Relaxed point defects in MgAl2O4 (Fd-3m)

Each is one defect in a periodic cell, named by the atoms that it adds and removes. Nearby atoms may have rearranged, and its site needn't be the most stable one. Unless it was free, the lattice is the bulk crystal's, which may come from another functional.

One O vacancy (Al52Mg26O103, charge +2), relaxed in r2SCAN:
181
Lattice="12.1268 4.0423 0 4.0423 0 12.1268 0 -12.1268 4.0423" pbc="T T T"
Mg 9.108 1.012 1.013
O 1.914 -2.124 1.905
O 10.001 -2.12 1.912
O 12.231 0.12 1.891
O 4.154 0.162 1.92
Al 2.025 -4.027 2.01
Al 8.094 -2.021 2.025
Al 6.112 -0.024 2.014
Al 12.125 2.007 2.044
O 3.929 -4.147 2.126
O 6.173 -1.904 2.125
O 7.994 -0.112 2.13
O 10.22 2.142 2.139
Mg 7.071 -5.047 3.03
Mg 3.028 -0.992 3.024
Mg 11.114 -0.998 3.03
O 6.177 -8.2 3.937
O 3.916 -5.943 3.937
O 12.022 -5.904 3.935
O 2.126 -4.124 3.918
O 10.221 -4.128 3.943
O 7.971 -1.902 3.932
O 6.175 -0.094 3.918
O 12.026 2.142 3.944
Al 8.099 -8.077 4.031
Al 2.014 -6.007 4.012
Al 10.091 -6.023 4.043
Al 4.045 -4.021 4.032
Al 12.13 -4.022 4.044
Al 6.065 -2.012 4.042
Al 8.093 0.004 4.046
O 8.204 -6.174 4.144
O 5.951 -3.923 4.147
O 4.153 -2.107 4.147
Al 10.111 2.025 4.057
O 4.155 -10.197 4.197
O 1.923 -7.964 4.196
O 10.078 -7.954 4.157
O 12.244 -2.117 4.158
O 10.001 0.118 4.157
O 1.926 0.159 4.158
O 8.206 1.915 4.159
Mg 0.553 -11.571 4.59
Mg 5.039 -7.078 5.031
Mg 5.042 0.999 5.042
Mg 9.078 -3.022 5.056
Mg 13.136 1.015 5.062
O 8.217 -7.966 5.933
O 4.156 -3.909 5.942
O 6.059 -10.205 5.953
O 10.002 -6.161 5.956
O 1.912 -6.064 5.954
O 12.282 -3.925 5.963
O 5.955 -2.117 5.951
O 8.187 0.116 5.954
O 9.991 1.921 5.96
Al 4.28 -10.109 6.054
O 3.839 -8.282 6.125
Al 10.099 -8.075 6.091
Al 2.013 -7.84 6.054
Al 8.083 -6.056 6.058
Al 6.062 -4.035 6.055
Al 4.053 -2.007 6.062
Al 12.09 -1.971 6.057
Al 10.092 0.013 6.068
Al 14.145 4.021 6.116
O 12.023 -8.188 6.213
O 6.158 -5.967 6.16
O 7.966 -4.157 6.172
O 2.132 -1.904 6.176
O 10.209 -1.91 6.169
O 3.922 -0.095 6.184
O 12 -0.092 6.172
Mg 7.142 -9.068 7.09
Mg 3.055 -4.983 7.087
Mg 11.132 -5.049 7.073
Mg 7.077 -1.007 7.077
O 3.84 -10.038 7.881
O 2.082 -8.283 7.881
O 10.22 -8.18 7.989
O 7.959 -5.971 7.966
O 6.156 -4.166 7.965
O 3.931 -1.906 7.986
O 12.016 -1.913 7.96
O 10.206 -0.114 7.972
Al 4.031 -8.09 8.074
Al 12.131 -8.077 8.096
Al 6.052 -6.069 8.063
Al 8.078 -4.049 8.084
Al 10.097 -2.025 8.082
Al 4.045 -0.005 8.104
Al 12.11 0.005 8.084
Al 14.138 2.012 8.081
O 5.912 -8.008 8.155
O 4.114 -6.209 8.156
O 12.284 -6.158 8.199
O 9.996 -3.941 8.191
O 8.189 -2.137 8.194
O 5.948 0.109 8.205
O 14.022 0.113 8.189
O 12.224 1.916 8.186
Al 2.014 -10.11 8.323
Mg 9.086 -7.067 9.105
Mg 5.068 -3.026 9.094
Mg 13.117 -3.039 9.084
Mg 9.097 1.02 9.081
O 4.112 -8.008 9.955
O 12.247 -7.963 10.004
O 5.924 -6.194 9.967
O 8.187 -3.941 9.992
O 9.997 -2.138 9.992
O 12.221 0.103 9.988
O 14.009 1.884 9.968
Al 8.079 -10.102 10.105
Al 6.05 -8.097 10.096
O 14.042 -6.168 10.103
Al 4.024 -6.066 10.093
Al 10.099 -4.043 10.105
Al 8.095 -2.024 10.104
Al 6.1 0.004 10.09
Al 14.129 -0.015 10.093
O 4.167 0.122 10.077
Al 12.117 2.02 10.085
O 6.151 -9.998 10.204
O 7.952 -8.193 10.203
Al 12.096 -6.065 10.157
O 10.213 -5.955 10.219
O 12.023 -4.163 10.217
O 3.926 -4.149 10.197
O 6.187 -1.904 10.216
O 14.25 -1.923 10.197
O 7.994 -0.099 10.218
O 10.212 2.137 10.214
Mg 15.091 2.968 11.047
Mg 11.106 -9.085 11.118
Mg 7.056 -5.066 11.098
Mg 11.11 -1.015 11.114
Mg 3.053 -9.072 11.186
O 7.963 -9.989 12.012
O 6.149 -8.195 12.004
O 3.927 -5.959 11.996
O 12.004 -5.95 12.037
O 10.214 -4.152 12.014
O 7.991 -1.905 12.022
O 6.216 -0.106 12.016
O 14.263 -0.101 12.002
O 12.047 2.139 12.002
Al 6.065 -10.103 12.128
O 14.261 -8.201 12.051
Al 8.071 -8.079 12.125
Al 10.09 -6.056 12.138
Al 4.038 -4.041 12.11
Al 12.121 -4.033 12.136
Al 6.094 -2.035 12.119
Al 14.142 -2.017 12.127
Al 8.098 0.006 12.126
Al 10.154 2.023 12.097
O 9.983 -7.969 12.239
O 8.179 -6.171 12.234
O 5.941 -3.924 12.22
O 14.034 -3.92 12.25
O 4.161 -2.054 12.238
O 12.236 -2.126 12.236
O 10.003 0.126 12.243
O 4.155 -10.228 12.261
Mg 5.054 -7.056 13.129
Mg 13.137 -7.056 13.15
Mg 9.102 -3.037 13.138
O 5.962 -10.208 14.045
O 8.182 -7.97 14.043
O 9.985 -6.169 14.046
O 12.238 -3.923 14.046
Al 4.049 -10.07 14.142
Al 10.1 -8.075 14.145
Al 8.079 -6.058 14.145
Al 14.149 -4.022 14.155
O 3.943 -8.172 14.261
O 12.024 -8.19 14.26
O 6.165 -5.941 14.254
O 14.266 -5.933 14.262
Mg 7.072 -9.091 15.174

One O vacancy (Al52Mg26O103, charge +1, atomic moments summing to 0.3 μB), relaxed in r2SCAN:
181
Lattice="12.1268 4.0423 0 4.0423 0 12.1268 0 -12.1268 4.0423" pbc="T T T"
Mg 9.108 1.012 1.006
O 1.914 -2.127 1.907
O 9.999 -2.132 1.911
O 4.151 0.131 1.913
O 12.237 0.109 1.904
Al 2.021 -4.038 2.012
Al 8.09 -2.025 2.02
Al 6.09 -0.016 2.014
Al 12.13 2.02 2.015
O 3.93 -4.152 2.128
O 6.173 -1.91 2.126
O 7.986 -0.112 2.126
O 10.223 2.139 2.128
Mg 7.071 -5.053 3.03
Mg 3.032 -1.009 3.03
Mg 11.116 -1.008 3.028
O 6.17 -8.201 3.934
O 3.922 -5.952 3.934
O 12.029 -5.944 3.943
O 2.129 -4.141 3.925
O 10.22 -4.149 3.939
O 7.973 -1.909 3.929
O 6.174 -0.103 3.921
O 12.024 2.138 3.928
Al 8.09 -8.08 4.037
Al 10.104 -6.059 4.044
Al 2.016 -6.035 4.024
Al 4.043 -4.035 4.036
Al 12.122 -4.035 4.037
Al 6.065 -2.02 4.04
Al 8.091 -0.001 4.04
Al 10.111 2.023 4.041
O 5.951 -3.93 4.148
O 4.154 -2.122 4.149
O 4.15 -10.21 4.171
O 1.916 -7.972 4.172
O 10.003 -7.968 4.151
O 8.194 -6.171 4.151
O 12.24 -2.127 4.156
O 1.917 0.131 4.151
O 10.001 0.113 4.151
O 8.202 1.91 4.15
Mg 1.009 -11.118 5.046
Mg 5.044 -7.079 5.041
Mg 5.046 1.002 5.043
Mg 9.086 -3.032 5.052
Mg 13.135 1.014 5.052
O 8.201 -7.969 5.947
O 4.153 -3.924 5.945
O 8.192 0.111 5.949
O 5.997 -10.213 5.953
O 10 -6.168 5.954
O 1.911 -6.127 5.955
O 12.256 -3.932 5.958
O 5.954 -2.126 5.95
O 9.995 1.916 5.952
Al 4.169 -10.114 6.052
O 3.875 -8.249 6.143
Al 10.109 -8.078 6.06
Al 2.01 -7.954 6.053
Al 8.082 -6.062 6.059
Al 6.06 -4.04 6.058
Al 4.046 -2.017 6.062
Al 12.106 -1.994 6.06
Al 10.099 0.007 6.063
Al 8.082 2.021 6.058
Al 14.143 4.026 6.09
O 12.031 -8.182 6.177
O 6.161 -5.962 6.167
O 7.968 -4.155 6.173
O 2.13 -1.91 6.173
O 10.211 -1.912 6.17
O 3.925 -0.102 6.174
O 12.011 -0.101 6.173
Mg 7.109 -9.086 7.078
Mg 3.039 -5.015 7.08
Mg 11.115 -5.048 7.077
Mg 7.075 -1.009 7.073
O 3.876 -10.024 7.917
O 2.1 -8.25 7.918
O 10.22 -8.187 7.972
O 7.963 -5.963 7.97
O 6.159 -4.16 7.971
O 3.932 -1.91 7.973
O 12.016 -1.913 7.967
O 10.211 -0.112 7.973
Al 4.034 -8.091 8.076
Al 12.123 -8.088 8.087
Al 6.055 -6.069 8.071
Al 8.076 -4.046 8.084
Al 10.098 -2.022 8.084
Al 4.045 -0.001 8.091
Al 12.12 0.005 8.086
Al 14.147 2.021 8.091
Al 2.011 -10.114 8.213
O 5.927 -7.998 8.168
O 4.127 -6.198 8.169
O 12.257 -6.168 8.193
O 9.991 -3.935 8.194
O 8.188 -2.134 8.195
O 5.955 0.112 8.194
O 14.032 0.115 8.196
O 12.235 1.915 8.194
Mg 9.091 -7.074 9.093
Mg 5.055 -3.026 9.097
Mg 13.125 -3.038 9.088
Mg 9.091 1.014 9.087
O 4.127 -7.998 9.968
O 12.24 -7.97 9.996
O 5.935 -6.19 9.976
O 14.039 -6.171 10.041
O 8.186 -3.936 9.994
O 9.994 -2.134 9.995
O 4.157 0.112 10.002
O 12.233 0.11 9.994
O 14.039 1.911 9.997
Al 6.055 -8.095 10.096
Al 4.03 -6.069 10.096
Al 12.107 -6.067 10.131
Al 10.099 -4.042 10.105
Al 8.083 -2.022 10.104
Al 6.066 0.004 10.103
Al 14.144 -0.001 10.103
Al 12.13 2.024 10.1
O 6.161 -9.999 10.202
O 7.962 -8.195 10.203
O 10.212 -5.956 10.214
O 3.93 -4.161 10.202
O 12.018 -4.161 10.214
O 6.174 -1.904 10.219
O 14.252 -1.921 10.203
O 7.977 -0.104 10.218
O 10.213 2.131 10.212
Mg 11.112 -9.093 11.117
Mg 7.061 -5.064 11.103
Mg 11.116 -1.013 11.114
Mg 15.159 3.032 11.115
Mg 3.04 -9.088 11.151
O 7.969 -9.994 12.009
O 6.161 -8.197 12.005
O 14.257 -8.196 12.027
O 3.93 -5.964 12.003
O 12.01 -5.955 12.026
O 10.213 -4.154 12.014
O 7.976 -1.906 12.02
O 6.18 -0.099 12.025
O 14.26 -0.116 12.009
O 12.026 2.132 12.012
Al 6.063 -10.107 12.124
Al 8.076 -8.084 12.119
Al 10.096 -6.063 12.13
Al 4.042 -4.047 12.118
Al 12.123 -4.041 12.131
Al 6.064 -2.023 12.124
Al 14.145 -2.023 12.125
Al 8.089 -0.004 12.12
Al 10.131 2.018 12.107
O 4.156 -10.218 12.244
O 9.988 -7.974 12.233
O 8.185 -6.174 12.231
O 5.953 -3.935 12.229
O 14.034 -3.931 12.242
O 4.154 -2.131 12.232
O 12.236 -2.132 12.235
O 9.998 0.116 12.238
Mg 5.052 -7.073 13.132
Mg 13.138 -7.07 13.147
Mg 9.094 -3.036 13.134
O 5.958 -10.213 14.042
O 8.188 -7.974 14.035
O 9.989 -6.174 14.04
O 12.237 -3.932 14.041
Al 10.102 -8.083 14.143
Al 8.081 -6.062 14.143
Al 4.048 -10.105 14.151
Al 14.148 -4.04 14.152
O 3.939 -8.192 14.262
O 12.013 -8.193 14.258
O 6.169 -5.952 14.255
O 14.265 -5.95 14.264
Mg 7.075 -9.091 15.158
